Relaxed structures: Pnma LaYO3(100) on R-3m KErS2(10-14)

2 cells of LaYO3(100) on 3 of KErS2(10-14), with [010] along [20-2-1]; the film is strained by +1.7% and +1.3% in the plane and −1.1% along its normal. The learned potential PET-MAD placed the film on the substrate, for up to three pairs of terminations. DFT then relaxed up to 6 Å on each side of the interface, with the rest of the substrate held and the rest of the film rigid, and the same atoms of each slab alone.

The interface (21 Er, 21 K, 24 La, 72 O, 42 S and 24 Y atoms), relaxed in r2SCAN+rVV10:
204
Lattice="0 8.597 0 -11.9386 0 0 0 0 50.4" pbc="T T F"
K -11.933 6.032 6.749
K -7.953 6.032 6.749
K -3.974 6.032 6.749
S -9.946 8.497 6.746
S -5.966 8.497 6.746
S -1.987 8.497 6.746
Er -7.959 1.643 7.138
Er -3.979 1.643 7.138
Er 0 1.643 7.138
S -9.947 3.563 7.104
S -5.967 3.563 7.104
S -1.988 3.563 7.104
S -7.958 1.759 9.787
S -3.979 1.759 9.787
S 0.001 1.759 9.787
Er -9.949 3.681 9.855
Er -5.97 3.681 9.855
Er -1.99 3.681 9.855
K -9.947 7.913 9.857
K -5.967 7.913 9.857
K -1.988 7.913 9.857
S -7.959 5.531 10.033
S -3.98 5.531 10.033
S 0 5.531 10.033
S -9.949 3.672 12.637
S -5.969 3.672 12.637
S -1.99 3.672 12.637
K -7.959 1.228 12.824
K -3.979 1.228 12.824
K 0 1.228 12.824
Er -7.959 5.527 12.824
Er -3.979 5.527 12.824
Er 0 5.527 12.824
S -9.949 7.382 13.01
S -5.969 7.382 13.01
S -1.99 7.382 13.01
S -7.959 5.514 15.55
S -3.979 5.514 15.55
S 0 5.514 15.55
K -9.949 3.071 15.736
K -5.969 3.071 15.736
K -1.99 3.071 15.736
Er -9.949 7.369 15.736
Er -5.969 7.369 15.736
Er -1.99 7.369 15.736
S -7.959 0.627 15.922
S -3.979 0.627 15.922
S 0 0.627 15.922
S -9.949 7.356 18.463
S -5.969 7.356 18.463
S -1.99 7.356 18.463
Er -7.959 0.614 18.649
Er -3.979 0.614 18.649
Er 0 0.614 18.649
K -7.959 4.913 18.649
K -3.979 4.913 18.649
K 0 4.913 18.649
S -9.949 2.469 18.835
S -5.969 2.469 18.835
S -1.99 2.469 18.835
S -11.924 0.618 21.406
S -7.981 0.611 21.401
S -3.982 0.618 21.37
Er -1.951 2.447 21.531
Er -6.028 2.463 21.538
K -1.963 6.79 21.53
S -3.985 4.349 21.573
K -6.002 6.787 21.616
Er -9.943 2.519 21.655
K -9.951 6.758 21.707
S -0.011 4.334 21.812
S -7.96 4.343 21.855
Er -3.988 4.361 24.11
S -5.854 2.46 24.22
S -2.11 2.479 24.261
K -3.969 0.091 24.444
S -9.967 2.462 24.412
K -7.86 0.052 24.523
K -0.137 0.085 24.542
S -2.091 6.198 24.625
Er -0.15 4.275 24.654
Er -7.833 4.181 24.788
S -5.835 6.076 24.93
S -9.915 6.009 25.394
O -0.73 4.077 26.691
O -7.353 3.95 26.86
O -7.091 0.167 27.016
O -1.134 0.27 27.067
O -4.306 2.123 27.47
La -1.873 6.462 27.613
La -7.917 6.549 27.663
La -2.04 2.312 27.816
Y -5.206 4.205 27.775
Y -5.09 0.051 27.908
O -10.255 2.141 27.911
Y -10.861 4.279 27.924
Y -11.08 0.088 27.977
La -7.99 1.987 28.144
O -5.674 6.387 28.254
O -11.659 6.475 28.289
O -3.136 4.685 28.707
O -3.273 7.86 29.005
O -9.127 8.104 28.975
O -9.159 5.059 29.096
O -6.11 3.69 29.639
O -6.07 0.549 29.728
O -0.101 3.798 29.7
O -0.006 0.411 29.88
O -2.74 2.13 30.367
O -8.65 2.154 30.545
La -4.857 6.45 30.55
La -10.891 6.458 30.59
Y -2.007 0.01 30.777
Y -7.958 4.314 30.823
Y -1.992 4.26 30.772
Y -7.963 8.583 30.865
La -10.983 2.158 31.097
La -5.037 2.156 31.12
O -1.317 6.417 31.122
O -7.173 6.456 31.174
O -9.765 4.892 31.989
O -3.795 4.892 31.989
O -9.769 7.993 31.986
O -3.8 7.993 31.986
O -6.777 0.595 32.663
O -0.808 0.595 32.663
O -6.777 3.692 32.664
O -0.807 3.692 32.664
O -10.155 2.142 33.473
O -4.186 2.142 33.473
La -8.032 6.442 33.548
La -2.062 6.442 33.548
Y -10.919 4.291 33.832
Y -4.95 4.291 33.832
Y -10.921 8.592 33.831
Y -4.951 8.592 33.831
La -7.837 2.143 34.108
La -1.868 2.143 34.108
O -11.686 6.442 34.187
O -5.717 6.442 34.187
O -9.089 4.894 34.993
O -3.12 4.894 34.993
O -9.083 7.994 34.989
O -3.114 7.994 34.989
O -6.106 0.597 35.67
O -0.137 0.597 35.67
O -6.108 3.689 35.669
O -0.139 3.689 35.669
O -8.698 2.145 36.477
O -2.729 2.145 36.477
La -10.822 6.442 36.557
La -4.853 6.442 36.557
Y -7.935 4.293 36.833
Y -1.965 4.293 36.833
Y -7.933 8.591 36.833
Y -1.964 8.591 36.833
La -11.016 2.143 37.113
La -5.047 2.143 37.113
O -7.167 6.442 37.193
O -1.198 6.442 37.193
O -9.765 4.892 37.999
O -3.795 4.892 37.999
O -9.769 7.993 37.995
O -3.8 7.993 37.995
O -6.777 0.595 38.673
O -0.808 0.595 38.673
O -6.777 3.692 38.673
O -0.807 3.692 38.673
La -8.018 6.44 39.527
La -2.048 6.44 39.527
O -10.203 2.142 39.605
O -4.234 2.142 39.605
Y -10.953 4.303 39.866
Y -4.983 4.303 39.866
Y -10.955 8.579 39.865
Y -4.985 8.579 39.865
La -7.798 2.143 40.168
La -1.829 2.143 40.168
O -11.689 6.441 40.263
O -5.72 6.441 40.263
O -9.03 4.841 40.911
O -3.061 4.841 40.911
O -9.032 8.037 40.91
O -3.062 8.037 40.91
O -6.261 0.642 41.644
O -0.291 0.642 41.644
O -6.261 3.644 41.644
O -0.292 3.644 41.644
O -8.593 2.141 42.57
O -2.624 2.141 42.57
La -11.014 6.442 42.719
La -5.045 6.442 42.719
Y -8.128 4.393 42.779
Y -2.159 4.393 42.779
Y -8.129 8.488 42.779
Y -2.16 8.488 42.779
La -10.856 2.144 42.939
La -4.887 2.144 42.939
O -7.292 6.44 43.148
O -1.322 6.44 43.148
O -10.158 4.435 43.61
O -4.189 4.435 43.61
O -10.159 8.443 43.608
O -4.19 8.443 43.608

The strained slab of Pnma LaYO3(100) alone (24 La, 72 O and 24 Y atoms), relaxed in r2SCAN+rVV10:
120
Lattice="0 8.597 0 -11.9386 0 0 0 0 30.24" pbc="T T F"
O -1.205 4.141 6.849
O -7.174 0.162 6.851
O -1.207 0.165 6.854
O -7.176 4.138 6.852
O -10.294 2.151 7.301
O -4.325 2.152 7.301
La -1.91 6.45 7.525
La -7.879 6.451 7.525
Y -11.119 0.108 7.669
Y -5.149 0.108 7.669
Y -11.118 4.195 7.669
Y -5.15 4.195 7.669
La -8.035 2.151 7.754
La -2.066 2.156 7.754
O -11.576 6.45 7.85
O -5.607 6.449 7.85
O -9.261 4.932 8.811
O -3.29 4.929 8.809
O -9.259 7.968 8.809
O -3.292 7.966 8.811
O -6.066 0.54 9.537
O -0.093 0.535 9.54
O -6.065 3.764 9.538
O -0.098 3.759 9.535
O -8.718 2.152 10.207
O -2.748 2.151 10.206
La -4.834 6.449 10.288
La -10.804 6.452 10.288
Y -7.983 0.016 10.592
Y -2.014 0.015 10.591
Y -7.983 4.288 10.591
Y -2.013 4.287 10.592
O -1.266 6.45 10.822
O -7.235 6.451 10.822
La -11.015 2.15 10.925
La -5.046 2.151 10.925
O -9.775 4.901 11.78
O -3.806 4.901 11.78
O -9.78 8.002 11.776
O -3.81 8.002 11.776
O -6.788 0.604 12.454
O -0.819 0.604 12.454
O -6.787 3.701 12.454
O -0.818 3.701 12.454
O -10.166 2.151 13.264
O -4.196 2.151 13.264
La -8.042 6.451 13.338
La -2.073 6.451 13.338
Y -10.931 0.004 13.621
Y -4.962 0.004 13.621
Y -10.93 4.3 13.622
Y -4.96 4.3 13.622
La -7.847 2.152 13.899
La -1.878 2.152 13.899
O -11.697 6.451 13.977
O -5.727 6.451 13.977
O -9.1 4.903 14.783
O -3.13 4.903 14.783
O -9.094 8.003 14.779
O -3.125 8.003 14.779
O -6.117 0.605 15.46
O -0.148 0.605 15.46
O -6.119 3.698 15.459
O -0.149 3.698 15.459
O -8.709 2.154 16.268
O -2.739 2.154 16.268
La -10.832 6.451 16.347
La -4.863 6.451 16.347
Y -7.944 0.003 16.624
Y -1.974 0.003 16.624
Y -7.945 4.302 16.623
Y -1.976 4.302 16.623
La -11.027 2.152 16.904
La -5.058 2.152 16.904
O -7.178 6.451 16.983
O -1.209 6.451 16.983
O -9.775 4.901 17.789
O -3.806 4.901 17.789
O -9.78 8.002 17.786
O -3.81 8.002 17.786
O -6.788 0.604 18.463
O -0.819 0.604 18.463
O -6.787 3.701 18.464
O -0.818 3.701 18.464
La -8.028 6.449 19.317
La -2.059 6.449 19.317
O -10.213 2.151 19.395
O -4.244 2.151 19.395
Y -10.963 4.312 19.657
Y -4.994 4.312 19.657
Y -10.965 8.588 19.655
Y -4.996 8.588 19.655
La -7.809 2.152 19.958
La -1.839 2.152 19.958
O -11.7 6.45 20.054
O -5.73 6.45 20.054
O -9.041 4.85 20.701
O -3.071 4.85 20.701
O -9.042 8.046 20.701
O -3.073 8.046 20.701
O -6.271 0.651 21.435
O -0.302 0.651 21.435
O -6.272 3.653 21.435
O -0.302 3.653 21.435
O -8.604 2.15 22.361
O -2.634 2.15 22.361
La -11.025 6.451 22.51
La -5.055 6.451 22.51
Y -8.138 4.402 22.57
Y -2.169 4.402 22.57
Y -8.14 8.497 22.569
Y -2.171 8.497 22.569
La -10.867 2.153 22.729
La -4.898 2.153 22.729
O -7.302 6.449 22.939
O -1.333 6.449 22.939
O -10.169 4.444 23.401
O -4.199 4.444 23.401
O -10.169 8.452 23.399
O -4.2 8.452 23.399
